Relaxed structures: bilayer HfTeS4

The layers stand free in vacuum.

One layer alone (1 Hf, 4 S and 1 Te atoms), relaxed in r2SCAN+rVV10:
6
Lattice="3.6988 0 0 0 6.5367 0 0 0 25.92" pbc="T T F"
S 1.849 2.133 14.43
S 0 5.535 14.481
Hf 1.849 0.046 15.903
Te 0 3.313 15.909
S 0 1.096 17.332
S 1.849 4.499 17.384
